Relaxed crystal structures

CuAl3O6 (R3), relaxed in r2SCAN+U:
{"group": "R3", "cell": {"a": 4.808, "c": 13.104}, "sites": [["Cu", "3a", 0, 0, 0.352], ["Al", "3a", 0, 0, 0.15], ["Al", "3a", 0, 0, 0.6497], ["Al", "3a", 0, 0, 0.8521], ["O", "9b", 0.3096, -0.006, 0.2474], ["O", "9b", 0.6938, -0.0158, 0.7509]]}

CuBeAlO4 (Pnma), relaxed in r2SCAN+U:
{"group": "Pnma", "cell": {"a": 9.571, "b": 5.528, "c": 4.483}, "sites": [["Cu", "4a", 0, 0, 0], ["Al", "4c", 0.2712, 0.25, 0.9956], ["Be", "4c", 0.0942, 0.25, 0.4337], ["O", "4c", 0.0991, 0.25, 0.7846], ["O", "4c", 0.4366, 0.25, 0.2167], ["O", "8d", 0.1692, 0.0202, 0.2648]]}

CuAl2BO6 (Pnma), relaxed in r2SCAN+U:
{"group": "Pbnm", "cell": {"a": 4.326, "b": 9.738, "c": 8.109}, "sites": [["Al", "8d", 0.9983, 0.629, 0.4338], ["Cu", "4c", 0.9776, 0.908, 0.25], ["B", "4c", 0.4247, 0.7161, 0.25], ["O", "4c", 0.7594, 0.716, 0.25], ["O", "4c", 0.2752, 0.579, 0.25], ["O", "8d", 0.2771, 0.7811, 0.1015], ["O", "8d", 0.7219, 0.9718, 0.08]]}

Cu3Be4Al5O16 (P-1), relaxed in r2SCAN+U:
{"group": "P-1", "cell": {"a": 9.526, "b": 5.518, "c": 4.466, "alpha": 90.21, "beta": 90.05, "gamma": 90.12}, "sites": [["Al", "1a", 0, 0, 0], ["Cu", "1c", 0, 0.5, 0], ["Cu", "1f", 0.5, 0, 0.5], ["Cu", "1h", 0.5, 0.5, 0.5], ["Al", "2i", 0.2701, 0.2493, 0.9946], ["Al", "2i", 0.7731, 0.2492, 0.5047], ["Be", "2i", 0.0926, 0.2463, 0.4336], ["Be", "2i", 0.5947, 0.2501, 0.0667], ["O", "2i", 0.0936, 0.2404, 0.7859], ["O", "2i", 0.6001, 0.2505, 0.7155], ["O", "2i", 0.4361, 0.2492, 0.2165], ["O", "2i", 0.9351, 0.2421, 0.27], ["O", "2i", 0.1621, 0.0128, 0.2563], ["O", "2i", 0.3303, 0.98, 0.7637], ["O", "2i", 0.8317, 0.5245, 0.7333], ["O", "2i", 0.6704, 0.4808, 0.2353]]}

CuAl2SiO6 (P1), relaxed in r2SCAN+U:
{"group": "P1", "cell": {"a": 4.726, "b": 4.795, "c": 5.11, "alpha": 62.25, "beta": 88.86, "gamma": 60.57}, "sites": [["Cu", "1a", 0, 0, 0], ["Al", "1a", 0.5156, 0.9734, 0.5397], ["Al", "1a", 0.7273, 0.5531, 0.1507], ["Si", "1a", 0.2157, 0.579, 0.6261], ["O", "1a", 0.1173, 0.0663, 0.3609], ["O", "1a", 0.3206, 0.1121, 0.8271], ["O", "1a", 0.4501, 0.4427, 0.3745], ["O", "1a", 0.555, 0.5128, 0.8301], ["O", "1a", 0.8244, 0.755, 0.3473], ["O", "1a", 0.9345, 0.7276, 0.83]]}

ZnAl2SiO6 (R3), relaxed in r2SCAN+U:
{"group": "R3", "cell": {"a": 4.782, "c": 13.027}, "sites": [["Zn", "3a", 0, 0, 0], ["Al", "3a", 0, 0, 0.2722], ["Al", "3a", 0, 0, 0.4768], ["Si", "3a", 0, 0, 0.7829], ["O", "9b", 0.0076, 0.614, 0.0455], ["O", "9b", 0.0123, 0.3127, 0.8683]]}

CuCoAl2O6 (R3), relaxed in r2SCAN+U:
{"group": "R3", "cell": {"a": 4.822, "c": 13.065}, "sites": [["Cu", "3a", 0, 0, 0.351], ["Al", "3a", 0, 0, 0.1501], ["Co", "3a", 0, 0, 0.6558], ["Al", "3a", 0, 0, 0.8542], ["O", "9b", 0.3076, -0.0035, 0.2478], ["O", "9b", 0.6943, -0.0129, 0.7525]]}

CuAl3O6 (C2), relaxed in r2SCAN+U:
{"group": "C2", "cell": {"a": 9.173, "b": 4.808, "c": 8.32, "beta": 107.59}, "sites": [["Cu", "4c", 0.4014, 0, 0.2999], ["Al", "4c", 0.0983, 0.0031, 0.1984], ["Al", "4c", 0.349, 0.0008, 0.9523], ["Al", "4c", 0.8465, 0.0024, 0.4462], ["O", "4c", 0.2455, 0.8413, 0.4036], ["O", "4c", 0.2428, 0.3138, 0.2493], ["O", "4c", 0.2455, 0.8486, 0.0907], ["O", "4c", 0.5009, 0.1609, 0.1462], ["O", "4c", 0.5005, 0.6395, 0.3476], ["O", "2a", 0, 0.1975, 0], ["O", "2b", 0, 0.7085, 0.5]]}

CuAl3O6 (Cm), relaxed in r2SCAN+U:
{"group": "Cm", "cell": {"a": 11.854, "b": 2.943, "c": 5.674, "beta": 103.74}, "sites": [["Cu", "2a", 0.3413, 0, 0.6857], ["Al", "2a", 0.6576, 0, 0.3269], ["Al", "2a", 0.0928, 0, 0.8105], ["Al", "2a", 0.9117, 0, 0.2145], ["O", "2a", 0.1599, 0, 0.1219], ["O", "2a", 0.8325, 0, 0.9084], ["O", "2a", 0.4945, 0, 0.2658], ["O", "2a", 0.5103, 0, 0.7599], ["O", "2a", 0.8238, 0, 0.4324], ["O", "2a", 0.1685, 0, 0.5698]]}

CuAl3O6 (R-3), relaxed in r2SCAN+U:
{"group": "R-3", "cell": {"a": 4.805, "c": 26.254}, "sites": [["Cu", "6c", 0, 0, 0.3252], ["Al", "6c", 0, 0, 0.0756], ["Al", "6c", 0, 0, 0.1764], ["Al", "6c", 0, 0, 0.4267], ["O", "18f", 0.6942, 0.0004, 0.1256], ["O", "18f", 0.3088, 0.0085, 0.3776]]}
